Relaxed crystal structures

Ta3C2Te2 (P-3m1), relaxed in r2SCAN+rVV10:
{"group": "P-3m1", "cell": {"a": 3.31, "c": 12.452}, "sites": [["Ta", "1a", 0, 0, 0], ["C", "2d", "1/3", "2/3", 0.1012], ["Ta", "2d", "2/3", "1/3", 0.1894], ["Te", "2d", "1/3", "2/3", 0.3567]]}

HfTa3Te (P4/nmm), relaxed in r2SCAN+rVV10:
{"group": "P4/nmm", "origin": 2, "cell": {"a": 3.525, "c": 16.777}, "sites": [["Ta", "2c", 0.25, 0.25, 0.0446], ["Ta", "2c", 0.25, 0.25, 0.8649], ["Ta", "2c", 0.25, 0.25, 0.2235], ["Hf", "2c", 0.25, 0.25, 0.6776], ["Te", "2c", 0.25, 0.25, 0.4077]]}

TiTa8Te (P4/nmm), relaxed in r2SCAN+rVV10:
{"group": "P4/nmm", "origin": 2, "cell": {"a": 3.354, "c": 33.352}, "sites": [["Ta", "2c", 0.25, 0.25, 0.0242], ["Ta", "2c", 0.25, 0.25, 0.9274], ["Ta", "2c", 0.25, 0.25, 0.121], ["Ta", "2c", 0.25, 0.25, 0.8307], ["Ta", "2c", 0.25, 0.25, 0.2178], ["Ta", "2c", 0.25, 0.25, 0.7339], ["Ta", "2c", 0.25, 0.25, 0.3144], ["Ta", "2c", 0.25, 0.25, 0.638], ["Ti", "2c", 0.25, 0.25, 0.4092], ["Te", "2c", 0.25, 0.25, 0.5483]]}

Ta7WBTe (Cmcm), relaxed in r2SCAN+rVV10:
{"group": "Cmcm", "cell": {"a": 3.315, "b": 63.749, "c": 3.276}, "sites": [["B", "4c", 0, 0.4916, 0.25], ["Ta", "4c", 0, 0.0199, 0.25], ["Ta", "4c", 0, 0.4524, 0.25], ["W", "4c", 0, 0.0717, 0.25], ["Ta", "4c", 0, 0.4036, 0.25], ["Ta", "4c", 0, 0.1227, 0.25], ["Ta", "4c", 0, 0.3516, 0.25], ["Ta", "4c", 0, 0.1738, 0.25], ["Ta", "4c", 0, 0.3013, 0.25], ["Te", "4c", 0, 0.2243, 0.25]]}
